Relaxed crystal structures

LiInS2 (I-42d), relaxed in HSE06:
{"group": "I-42d", "cell": {"a": 5.701, "c": 11.227}, "sites": [["Li", "4a", 0, 0, 0], ["In", "4b", 0, 0, 0.5], ["S", "8d", 0.2459, 0.25, 0.125]]}

LiScS2 (I-42d), relaxed in HSE06:
{"group": "I-42d", "cell": {"a": 5.687, "c": 11.348}, "sites": [["Li", "4a", 0, 0, 0], ["Sc", "4b", 0, 0, 0.5], ["S", "8d", 0.2553, 0.25, 0.125]]}

Mg2SeS (I-42d), relaxed in HSE06:
{"group": "I-42d", "cell": {"a": 5.814, "c": 11.596}, "sites": [["Se", "4a", 0, 0, 0], ["S", "4b", 0, 0, 0.5], ["Mg", "8d", 0.2663, 0.25, 0.125]]}
